Relaxed structures from a DFT study of interstitial H near the interface of amorphous Al2O3 on amorphous In3GaZn2O8

They can include metastable forms and reference structures, such as a clean host or a free molecule. Learned potentials proposed many of the starting structures, and made any amorphous part.

A periodic cell (Al52Ga10HIn30O158Zn20, net moment 1 μB), relaxed in r2SCAN:
271
Lattice="11 0 0 0 11 0 0 0 26.1985" pbc="T T T"
O 7.559 9.49 0.232
O 0.358 10.071 0.189
In 8.221 3.547 0.432
O 5.522 7.162 0.574
In 2.557 3.742 0.657
Zn 3.642 0.342 0.797
Zn 7.008 0.269 0.836
O 9.228 5.211 0.985
Ga 5.723 5.281 1.047
O 5.99 3.206 1.147
In 3.46 7.459 1.107
O 1.315 7.736 1.149
In 9.409 9.108 1.088
O 3.851 5.222 1.415
In 0.104 6.021 1.441
Zn 0.04 2.42 1.64
O 9.171 2.249 1.711
O 3.279 9.669 1.732
O 3.293 2.042 1.915
Zn 1.343 9.729 1.963
O 1.028 3.986 2.263
O 5.857 0.132 2.4
O 9.448 7.496 2.407
O 8.849 10.541 2.549
O 0.857 0.79 2.56
O 6.532 5.648 2.731
Zn 8.464 5.739 2.714
In 5.336 2.131 2.795
O 3.925 7.256 3.166
Zn 4.117 5.191 3.428
Ga 10.315 0.091 3.521
Ga 2.338 1.537 3.475
Zn 8.863 2.728 3.548
O 0.562 6.506 3.615
O 0.234 9.438 3.623
In 4.268 9.442 3.584
O 7.157 1.966 3.948
O 9.434 4.511 4.005
Ga 10.187 7.732 4.128
In 7.25 10.702 4.148
O 4.709 3.529 4.201
O 6.154 8.919 4.174
O 3.55 0.366 4.268
In 0.637 4.426 4.325
Zn 2.302 7.115 4.304
O 10.042 1.508 4.613
In 6.411 6.885 4.573
O 2.64 5.281 4.822
O 1.762 2.573 4.885
O 8.536 7.126 5.01
O 2.936 8.712 5.224
Zn 1.17 9.489 5.37
In 6.301 2.875 5.638
O 8.842 10.16 5.556
O 6.84 4.99 5.679
O 10.843 8.093 5.904
Zn 4.296 0.493 6.049
O 6.332 0.483 5.992
In 8.944 4.993 6.062
In 3.127 3.894 6.204
O 0.09 4.827 6.317
O 5.15 6.931 6.267
In 9.136 1.037 6.477
Zn 1.168 1.577 6.518
O 4.497 2.366 6.614
O 8.127 2.95 6.756
In 8.863 8.411 6.848
O 1.2 10.645 6.862
Zn 0.37 6.554 7.078
In 3.858 8.234 7.13
Zn 5.852 5.479 7.318
O 10.611 1.909 7.55
O 4.282 10.291 7.623
O 2.097 2.84 7.736
O 9.345 6.429 7.663
O 1.76 7.744 7.886
O 7.146 8.751 7.995
In 6.406 10.762 8.018
O 4.153 4.711 8.068
Ga 0.896 9.456 8.204
O 8.328 0.558 8.398
In 3.974 2.536 8.697
O 10.14 9.146 8.794
O 5.92 1.698 8.946
In 7.762 2.767 8.857
O 6.805 4.823 8.928
In 0.35 3.019 9.087
O 4.344 7.995 9.239
Zn 8.623 5.589 9.254
O 9.426 3.847 9.727
Zn 2.247 7.492 9.833
O 1.762 9.657 9.835
In 3.885 10.106 9.825
In 6.529 8.111 9.89
O 3.197 1.094 10.011
In 4.786 5.224 10.037
In 9.238 0.059 10.184
Ga 10.128 8.032 10.337
O 6.01 10.148 10.266
O 10.791 1.377 10.448
O 1.774 3.721 10.412
O 8.479 7.17 10.442
Zn 1.426 0.426 10.665
O 4.592 3.268 10.722
O 0.505 6.895 10.651
O 7.929 1.678 10.909
Zn 5.95 1.79 10.965
O 3.172 6.294 11.075
O 5.992 6.47 11.204
Ga 2.955 2.71 11.54
O 9.849 9.49 11.535
In 9.261 2.928 11.86
In 1.402 5.292 11.861
O 3.675 9.48 11.956
Zn 7.849 6.341 12.172
O 2.085 1.238 12.332
In 4.456 7.455 12.316
Zn 5.55 10.325 12.394
O 10.784 4.061 12.515
O 5.295 1.168 12.666
O 7.93 4.486 12.688
O 6.208 8.582 12.71
O 2.85 4.031 12.836
O 10.021 1.407 13.35
Ga 9.93 8.902 13.292
O 8.673 7.532 13.536
Ga 0.839 1.414 13.621
In 2.47 9.486 13.643
O 0.63 8.366 13.772
O 3.366 7.555 14.023
O 0.97 5.629 14.1
Al 0.008 4.194 14.236
Ga 5.918 1.754 14.272
O 5.557 3.656 14.294
Al 7.292 4.085 14.263
Zn 3.762 4.309 14.398
O 7.683 2.352 14.538
In 7.149 8.651 14.536
O 1.308 10.928 14.608
O 6.417 10.613 14.722
O 1 2.844 14.763
O 9.386 9.887 14.809
Al 0.772 7.077 14.982
In 9.171 1.053 15.252
O 9.63 4.394 15.339
O 7.272 5.543 15.382
Al 3.634 7.632 15.84
O 3.093 9.397 15.768
O 4.042 5.754 15.877
O 10.208 7.226 15.875
O 5.635 7.661 15.872
Al 8.958 5.94 15.967
O 5.274 1.511 16.066
O 3.041 3.51 16.303
O 1.93 6.905 16.276
Al 9.77 8.937 16.289
Al 1.823 10.517 16.281
Al 6.217 0.047 16.402
Al 5.747 5.828 16.375
Al 1.272 2.614 16.524
O 8.082 8.436 16.619
O 10.453 2.024 16.726
Al 2.405 5.197 16.7
O 7.915 0.317 16.881
O 2.123 1.125 16.9
Al 4.563 2.858 16.982
O 0.272 9.722 16.953
O 0.721 4.306 17.066
Al 9.821 3.64 17.228
O 5.725 4.19 17.257
Al 6.514 8.227 17.395
O 5.539 9.784 17.441
O 8.856 5.21 17.605
O 8.067 2.866 17.736
O 3.86 7.752 17.872
O 6.535 6.48 17.969
Al 7.281 4.381 18.083
Al 4.064 9.408 18.33
O 2.57 10.271 18.29
Al 7.938 1.254 18.368
O 4.21 2.082 18.51
O 2.578 5.314 18.462
Al 2.588 1.157 18.724
Al 0.795 9.645 18.69
O 1.452 2.562 18.829
Al 2.679 6.984 18.944
Al 1.111 4.383 19.05
O 10.215 3.527 19.105
O 6.46 0.638 19.163
O 1.287 8.031 19.167
O 7.076 8.607 19.219
H 8.051 8.729 19.18
O 10.052 9.116 19.294
O 9.298 0.984 19.439
O 0.057 5.79 19.424
Al 10.88 1.899 19.526
O 0.667 0.188 19.612
Al 7.195 6.653 19.672
O 7.452 4.751 19.832
Al 9.459 5.04 19.874
Al 10.641 7.457 19.909
Al 5.064 1.585 20.008
O 8.898 6.811 19.992
O 4.605 9.367 20.1
Al 6.368 10.098 20.344
Al 9.543 10.464 20.309
O 3.341 0.879 20.423
O 3.402 6.843 20.556
O 5.901 6.42 20.847
O 1.812 4.352 20.897
O 5.916 2.858 20.99
O 7.992 10.259 21.061
O 0.429 1.944 21.276
Al 6.081 4.652 21.344
Al 4.819 7.794 21.316
O 5.556 0.405 21.398
Al 0.941 0.235 21.516
O 2.047 9.843 21.53
Al 3.77 10.472 21.513
O 9.818 4.668 21.582
Al 2.915 5.537 21.629
O 0.109 7.464 21.62
O 10.402 10.445 21.809
O 6.193 8.823 21.918
Al 1.351 3.14 22.093
O 4.334 4.602 22.184
Al 6.517 1.703 22.346
Al 1.665 8.196 22.387
Al 0.082 5.788 22.502
O 3.628 8.368 22.571
O 8.173 2.331 22.7
Al 7.555 9.617 22.66
O 7.158 4.893 22.812
O 1.868 6.355 22.791
O 2.746 2.462 23.005
Al 8.815 4.162 22.965
O 0.607 4.096 23.329
O 3.969 10.954 23.304
O 1.035 0.461 23.446
O 6.987 0.108 23.542
Al 4.124 3.442 23.52
O 8.949 8.923 23.495
Al 10.417 10.015 23.49
O 5.571 2.434 23.686
O 9.752 5.906 23.721
Al 2.659 0.917 23.908
O 0.726 8.83 23.861
O 4.975 6.473 23.976
Al 6.508 5.784 24.227
Al 4.114 7.934 24.208
Al 8.601 1.609 24.29
Al 9.2 7.387 24.427
Al 5.398 10.82 24.365
O 9.835 0.366 24.588
O 9.337 3.398 24.6
O 7.507 7.127 24.846
O 5.363 9.112 24.808
Al 0.065 3.872 24.978
O 3.982 3.411 25.296
O 2.786 8.043 25.334
Al 0.545 0.625 25.385
O 2.359 0.652 25.581
O 7.459 1.814 25.643
Al 5.671 2.608 25.59
O 6.54 4.616 25.553
Al 0.995 8.409 25.627
O 5.18 0.792 25.826
O 10.236 7.779 25.784
Al 6.519 8.235 25.838
O 0.45 2.352 25.865
O 1.012 4.98 25.963

A periodic cell (Al52Ga10HIn30O158Zn20, charge -1), relaxed in r2SCAN:
271
Lattice="11 0 0 0 11 0 0 0 26.1985" pbc="T T T"
O 7.616 9.54 0.239
O 0.346 10.063 0.172
In 8.179 3.561 0.397
O 5.522 7.208 0.574
In 2.558 3.723 0.675
Zn 3.636 0.328 0.78
O 9.275 5.142 1.002
Ga 5.714 5.31 1.032
Zn 7.448 0.388 1.086
O 5.966 3.213 1.119
In 3.454 7.473 1.113
O 1.305 7.736 1.141
In 9.443 9.054 1.083
O 3.841 5.236 1.403
In 0.128 5.994 1.453
O 9.053 2.157 1.663
Zn 10.962 2.358 1.663
O 3.27 9.674 1.739
O 3.28 2.023 1.911
Zn 1.331 9.747 1.965
O 0.99 3.918 2.26
O 5.957 0.153 2.364
O 9.457 7.453 2.398
O 8.86 10.534 2.517
O 0.83 0.756 2.589
O 6.533 5.652 2.712
Zn 8.463 5.707 2.704
In 5.34 2.111 2.772
O 3.917 7.248 3.169
Zn 4.129 5.181 3.423
Ga 2.331 1.515 3.476
Zn 8.851 2.719 3.525
Ga 10.284 0.036 3.602
O 0.57 6.471 3.609
O 0.22 9.397 3.623
In 4.248 9.42 3.601
O 7.156 1.969 3.961
O 9.428 4.49 3.999
Ga 10.195 7.693 4.126
O 4.721 3.517 4.175
O 6.145 8.913 4.174
In 7.219 10.702 4.173
O 3.586 0.368 4.254
In 0.634 4.386 4.327
Zn 2.304 7.089 4.326
O 10.039 1.53 4.599
In 6.412 6.878 4.573
O 2.64 5.251 4.806
O 1.772 2.548 4.897
O 8.54 7.124 5.005
O 2.925 8.7 5.23
Zn 1.159 9.467 5.384
O 8.899 10.18 5.487
In 6.294 2.892 5.632
O 6.84 4.999 5.679
O 10.849 8.064 5.904
O 6.348 0.478 6.014
Zn 4.307 0.493 6.055
In 8.946 4.983 6.068
In 3.122 3.896 6.224
O 0.093 4.817 6.315
O 5.137 6.926 6.263
In 9.128 1.056 6.473
Zn 1.183 1.558 6.534
O 4.501 2.368 6.615
O 8.12 2.962 6.763
In 8.879 8.412 6.835
O 1.194 10.627 6.872
Zn 0.371 6.537 7.102
In 3.856 8.233 7.142
Zn 5.855 5.489 7.326
O 10.616 1.912 7.543
O 4.285 10.294 7.636
O 9.348 6.423 7.665
O 2.103 2.828 7.752
O 1.757 7.734 7.906
O 7.158 8.754 7.969
In 6.412 10.764 8.04
O 4.158 4.704 8.078
Ga 0.899 9.447 8.228
O 8.337 0.564 8.401
In 3.985 2.534 8.708
O 10.143 9.142 8.819
In 7.766 2.77 8.867
O 6.811 4.832 8.937
O 5.923 1.694 8.97
In 0.351 3.015 9.09
O 4.349 7.986 9.247
Zn 8.633 5.594 9.266
O 9.437 3.852 9.741
In 3.893 10.106 9.84
Zn 2.265 7.482 9.851
In 6.546 8.088 9.861
O 1.771 9.658 9.855
O 3.199 1.1 10.034
In 4.803 5.231 10.046
In 9.227 0.049 10.207
O 6.028 10.121 10.279
O 1.769 3.712 10.43
Ga 10.146 8.031 10.366
O 10.782 1.381 10.463
O 8.498 7.164 10.47
Zn 1.417 0.425 10.675
O 4.597 3.277 10.74
O 0.528 6.897 10.685
O 7.935 1.691 10.928
Zn 5.962 1.819 10.991
O 3.191 6.286 11.104
O 6.011 6.475 11.225
Ga 2.958 2.694 11.541
O 9.862 9.474 11.582
In 9.282 2.946 11.862
In 1.42 5.285 11.875
O 3.7 9.469 11.97
Zn 7.854 6.358 12.204
O 2.085 1.226 12.346
In 4.483 7.452 12.338
Zn 5.593 10.312 12.376
O 10.783 4.104 12.551
O 5.312 1.151 12.675
O 7.938 4.492 12.706
O 6.23 8.575 12.777
O 2.833 3.998 12.86
Ga 9.937 8.875 13.331
O 10.034 1.429 13.372
Ga 0.853 1.41 13.643
O 8.691 7.492 13.631
In 2.481 9.475 13.643
O 0.643 8.344 13.81
O 3.386 7.542 14.046
O 1.026 5.606 14.191
Ga 5.933 1.737 14.28
O 5.555 3.647 14.286
Al 7.282 4.082 14.267
Al 0.026 4.196 14.268
Zn 3.773 4.314 14.396
O 7.69 2.363 14.565
In 7.154 8.664 14.599
O 1.319 10.917 14.616
O 6.463 10.651 14.746
O 0.993 2.832 14.804
O 9.411 9.886 14.84
Al 0.806 7.076 15.03
In 9.18 1.056 15.26
O 9.646 4.404 15.369
O 7.272 5.523 15.406
O 3.112 9.396 15.76
O 4.054 5.753 15.887
Al 8.954 5.966 15.949
Al 3.67 7.646 15.859
O 5.655 7.665 15.942
O 10.25 7.221 15.953
O 5.277 1.528 16.075
O 3.036 3.512 16.338
O 1.959 6.925 16.336
Al 9.787 8.943 16.326
Al 1.847 10.509 16.283
Al 6.235 0.08 16.427
Al 5.756 5.841 16.401
Al 1.281 2.618 16.563
O 8.099 8.437 16.64
Al 2.436 5.207 16.708
O 10.457 2.042 16.785
O 7.936 0.372 16.895
O 2.109 1.113 16.921
Al 4.563 2.854 17.008
O 0.303 9.716 16.965
O 0.73 4.338 17.104
Al 9.799 3.652 17.23
O 5.712 4.193 17.285
O 5.538 9.82 17.425
Al 6.554 8.254 17.499
O 8.92 5.255 17.622
O 8.077 2.946 17.784
O 3.904 7.75 17.901
O 6.623 6.411 17.979
Al 7.268 4.495 18.103
H 10.818 5.991 18.262
O 2.61 10.24 18.279
Al 7.944 1.309 18.378
Al 4.116 9.407 18.361
O 4.194 2.054 18.519
O 2.582 5.326 18.49
Al 0.846 9.657 18.695
Al 2.563 1.113 18.752
O 1.481 2.576 18.819
Al 2.714 7.005 18.957
O 10.262 3.58 19.146
Al 1.169 4.328 19.058
O 6.474 0.663 19.151
O 0.015 5.87 19.209
O 1.291 8.016 19.174
O 6.849 8.565 19.258
O 10.13 9.176 19.305
O 9.321 0.993 19.433
O 0.781 0.253 19.55
Al 10.893 1.906 19.504
Al 7.2 6.844 19.705
O 7.487 4.759 19.874
Al 9.349 5.021 19.914
Al 5.071 1.577 20.006
O 8.933 6.823 20.031
Al 10.604 7.571 19.96
O 4.544 9.391 20.151
Al 6.378 10.028 20.293
Al 9.469 10.455 20.293
O 3.323 0.902 20.457
O 3.392 6.853 20.582
O 1.722 4.427 20.904
O 5.903 6.419 20.854
O 5.91 2.872 20.979
O 7.962 10.27 21.079
O 0.437 1.958 21.255
Al 6.099 4.668 21.335
Al 4.825 7.803 21.328
O 5.567 0.398 21.38
Al 0.97 0.244 21.469
O 2.047 9.83 21.514
Al 3.777 10.486 21.514
O 9.852 4.69 21.577
O 0.166 7.402 21.602
Al 2.912 5.555 21.657
O 10.419 10.457 21.743
O 6.183 8.809 21.964
Al 1.33 3.149 22.102
O 4.316 4.597 22.168
Al 6.506 1.71 22.326
Al 1.707 8.195 22.402
Al 0.106 5.777 22.554
O 3.623 8.36 22.594
O 8.168 2.345 22.677
Al 7.535 9.631 22.673
O 7.165 4.915 22.817
O 1.881 6.345 22.848
O 2.731 2.481 23.007
Al 8.816 4.177 22.967
O 3.967 10.96 23.297
O 1.033 0.457 23.409
O 0.585 4.086 23.353
Al 10.442 10.046 23.438
O 6.992 0.134 23.548
Al 4.124 3.455 23.522
O 8.971 8.945 23.453
O 5.572 2.453 23.673
O 9.733 5.924 23.709
O 0.725 8.832 23.837
Al 2.653 0.92 23.904
O 4.971 6.471 23.97
Al 6.521 5.829 24.23
Al 4.135 7.943 24.227
Al 8.556 1.59 24.266
Al 9.197 7.42 24.404
Al 5.397 10.839 24.379
O 9.829 0.375 24.547
O 9.316 3.406 24.59
O 7.505 7.192 24.837
O 5.374 9.132 24.817
Al 0.041 3.851 25.009
O 3.979 3.433 25.291
O 2.789 8.061 25.333
Al 0.517 0.621 25.381
O 2.318 0.664 25.572
O 7.436 1.809 25.631
Al 5.632 2.553 25.598
O 6.572 4.696 25.575
Al 0.996 8.41 25.614
O 5.079 0.826 25.778
O 10.251 7.758 25.756
O 0.383 2.329 25.89
Al 6.54 8.302 25.873
O 1.02 4.955 25.967

A periodic cell (Al52Ga10HIn30O158Zn20, charge -1), relaxed in r2SCAN:
271
Lattice="11 0 0 0 11 0 0 0 26.1985" pbc="T T T"
O 7.562 9.507 0.222
O 0.358 10.089 0.192
In 8.203 3.552 0.451
O 5.518 7.183 0.575
In 2.563 3.738 0.674
Zn 3.628 0.337 0.777
Zn 7.015 0.282 0.834
O 9.238 5.205 0.988
Ga 5.721 5.299 1.046
O 5.979 3.201 1.136
In 3.446 7.467 1.106
O 1.299 7.747 1.143
In 9.407 9.113 1.093
O 3.852 5.229 1.412
In 0.109 6.018 1.457
O 9.16 2.241 1.705
Zn 0.035 2.392 1.664
O 3.274 9.673 1.728
O 3.286 2.027 1.907
Zn 1.337 9.735 1.975
O 1.031 3.961 2.273
O 5.864 0.129 2.387
O 9.456 7.492 2.403
O 0.853 0.769 2.586
O 8.857 10.539 2.554
O 6.538 5.647 2.723
Zn 8.472 5.734 2.722
In 5.331 2.123 2.792
O 3.913 7.257 3.161
Zn 4.122 5.195 3.435
Ga 2.342 1.523 3.482
Zn 8.866 2.72 3.549
Ga 10.306 0.062 3.571
O 0.57 6.49 3.612
O 0.241 9.418 3.64
In 4.267 9.437 3.583
O 7.155 1.963 3.942
O 9.438 4.503 4.008
Ga 10.2 7.718 4.126
In 7.252 10.697 4.141
O 4.715 3.529 4.194
O 6.159 8.911 4.166
O 3.579 0.37 4.264
In 0.642 4.408 4.333
Zn 2.305 7.106 4.322
O 10.047 1.516 4.617
In 6.419 6.879 4.581
O 2.643 5.27 4.827
O 1.775 2.558 4.896
O 8.548 7.117 5.004
O 2.936 8.713 5.225
Zn 1.168 9.477 5.402
O 8.884 10.16 5.521
In 6.309 2.878 5.633
O 6.851 4.989 5.686
O 10.855 8.065 5.91
O 6.357 0.47 5.994
Zn 4.32 0.485 6.054
In 8.955 4.975 6.075
In 3.132 3.885 6.219
O 0.1 4.816 6.324
O 5.136 6.909 6.259
In 9.137 1.032 6.482
Zn 1.181 1.555 6.527
O 4.516 2.359 6.617
O 8.125 2.943 6.766
In 8.884 8.398 6.826
O 1.182 10.624 6.9
Zn 0.378 6.535 7.106
In 3.856 8.225 7.129
Zn 5.857 5.473 7.327
O 10.616 1.925 7.531
O 4.299 10.283 7.633
O 2.115 2.808 7.747
O 9.351 6.418 7.677
O 1.76 7.732 7.907
O 7.157 8.731 7.942
In 6.428 10.748 8.02
O 4.161 4.689 8.078
Ga 0.896 9.436 8.25
O 8.347 0.545 8.41
In 3.992 2.516 8.706
In 7.77 2.74 8.869
O 6.809 4.817 8.944
O 10.143 9.136 8.866
O 5.926 1.665 8.978
In 0.358 2.982 9.097
O 4.358 7.966 9.227
Zn 8.642 5.557 9.265
O 9.439 3.818 9.742
In 6.552 8.037 9.813
In 3.918 10.09 9.834
Zn 2.279 7.484 9.852
O 1.793 9.632 9.869
O 3.21 1.078 10.033
In 4.791 5.216 10.046
In 9.215 0.003 10.229
O 6.063 10.067 10.264
O 1.79 3.686 10.412
Ga 10.134 7.988 10.381
O 10.786 1.328 10.456
O 8.492 7.108 10.495
Zn 1.432 0.403 10.673
O 4.604 3.261 10.743
O 0.535 6.871 10.661
O 7.939 1.662 10.936
Zn 5.971 1.823 11.007
O 3.205 6.293 11.109
O 6 6.469 11.227
Ga 2.966 2.671 11.54
O 9.768 9.372 11.639
In 1.437 5.277 11.841
In 9.277 2.927 11.868
O 3.763 9.452 11.969
Zn 7.804 6.314 12.202
Zn 5.677 10.262 12.308
O 2.103 1.194 12.351
In 4.517 7.448 12.36
O 10.795 4.096 12.504
O 5.334 1.081 12.661
O 7.895 4.448 12.679
O 2.829 3.988 12.841
O 6.345 8.541 12.809
O 10.049 1.414 13.362
Ga 9.942 8.785 13.373
Ga 0.865 1.397 13.644
In 2.526 9.515 13.643
O 8.721 7.258 13.831
O 0.681 8.352 13.769
O 1.037 5.634 14.144
O 3.415 7.584 14.051
Al 7.206 4.019 14.225
Al 0.073 4.198 14.214
Ga 5.909 1.65 14.297
O 5.498 3.561 14.258
Zn 3.738 4.272 14.408
O 7.666 2.324 14.52
O 1.326 10.914 14.628
In 7.151 8.736 14.665
O 1.028 2.839 14.771
O 9.357 9.839 14.814
O 6.422 10.687 14.821
Al 0.846 7.1 15.009
In 9.178 1.072 15.24
O 9.643 4.452 15.226
O 7.216 5.479 15.331
Al 8.944 6.115 15.409
O 3.135 9.422 15.771
O 4.057 5.768 15.863
O 10.28 7.273 15.899
Al 3.681 7.665 15.868
O 5.671 7.68 15.958
O 5.269 1.551 16.12
O 3.029 3.541 16.323
O 1.979 6.955 16.315
Al 9.799 8.956 16.346
Al 1.863 10.528 16.305
Al 5.756 5.849 16.371
Al 6.24 0.13 16.52
Al 1.278 2.646 16.55
O 10.445 2.093 16.712
Al 2.419 5.234 16.696
O 8.098 8.499 16.668
O 7.963 0.434 16.893
O 2.105 1.146 16.918
Al 4.55 2.893 17.015
O 0.702 4.369 17.023
O 0.301 9.751 16.965
Al 9.845 3.742 17.119
O 5.702 4.226 17.289
O 8.961 5.413 17.394
Al 6.555 8.258 17.52
O 5.544 9.83 17.462
O 8.111 3.071 17.676
H 9.54 6.035 17.871
O 3.907 7.757 17.897
O 6.65 6.412 17.974
Al 7.261 4.569 18.089
Al 7.974 1.429 18.341
O 2.599 10.274 18.265
Al 4.093 9.419 18.353
O 4.16 2.125 18.532
O 2.55 5.344 18.465
Al 0.843 9.674 18.704
Al 2.536 1.176 18.753
O 1.436 2.645 18.785
Al 1.065 4.444 19.029
Al 2.708 7.006 18.952
O 6.478 0.767 19.08
O 10.198 3.609 19.092
O 1.324 8.048 19.187
O 10.962 5.852 19.332
O 6.831 8.559 19.273
O 10.146 9.168 19.303
O 9.317 1.029 19.412
O 0.772 0.29 19.541
Al 10.878 1.963 19.493
Al 7.206 6.846 19.732
O 7.543 4.784 19.845
Al 10.652 7.514 19.934
Al 5.073 1.622 19.985
Al 9.436 5.052 20.017
O 8.917 6.85 20.066
O 4.528 9.41 20.141
Al 6.366 10.037 20.278
Al 9.468 10.467 20.257
O 3.318 0.935 20.444
O 3.413 6.846 20.567
O 1.747 4.432 20.912
O 5.908 6.417 20.869
O 5.929 2.893 20.985
O 7.953 10.292 21.043
O 0.421 1.993 21.247
O 5.576 0.42 21.334
Al 4.817 7.814 21.312
Al 6.094 4.676 21.354
Al 0.944 0.277 21.457
O 2.034 9.869 21.517
Al 3.763 10.514 21.483
O 0.153 7.448 21.63
O 9.869 4.652 21.656
Al 2.914 5.561 21.652
O 10.393 10.493 21.735
O 6.176 8.825 21.945
Al 1.333 3.175 22.093
O 4.325 4.609 22.186
Al 6.517 1.709 22.325
Al 1.687 8.222 22.396
Al 0.124 5.801 22.569
O 3.614 8.371 22.579
Al 7.539 9.641 22.639
O 8.169 2.353 22.709
O 7.169 4.913 22.828
O 1.895 6.375 22.844
O 2.734 2.479 22.988
Al 8.815 4.177 23.011
O 3.971 10.979 23.27
O 1.014 0.484 23.404
O 0.636 4.109 23.376
O 8.958 8.957 23.448
Al 10.431 10.062 23.427
O 6.972 0.125 23.526
Al 4.117 3.447 23.516
O 5.567 2.441 23.673
O 9.756 5.938 23.74
O 0.722 8.867 23.848
Al 2.642 0.923 23.869
O 4.964 6.475 23.995
Al 6.507 5.809 24.237
Al 4.102 7.938 24.211
Al 8.597 1.62 24.29
Al 5.385 10.829 24.349
Al 9.194 7.435 24.408
O 9.835 0.379 24.566
O 9.344 3.405 24.618
O 7.501 7.167 24.828
O 5.343 9.127 24.81
Al 0.072 3.866 25.014
O 3.978 3.412 25.292
O 2.772 8.061 25.333
Al 0.539 0.625 25.38
O 2.354 0.64 25.541
O 7.451 1.821 25.637
Al 5.659 2.6 25.585
O 6.55 4.644 25.564
Al 0.981 8.436 25.622
O 5.168 0.796 25.811
O 10.223 7.816 25.768
Al 6.508 8.259 25.837
O 0.451 2.342 25.883
O 1.019 4.98 25.987
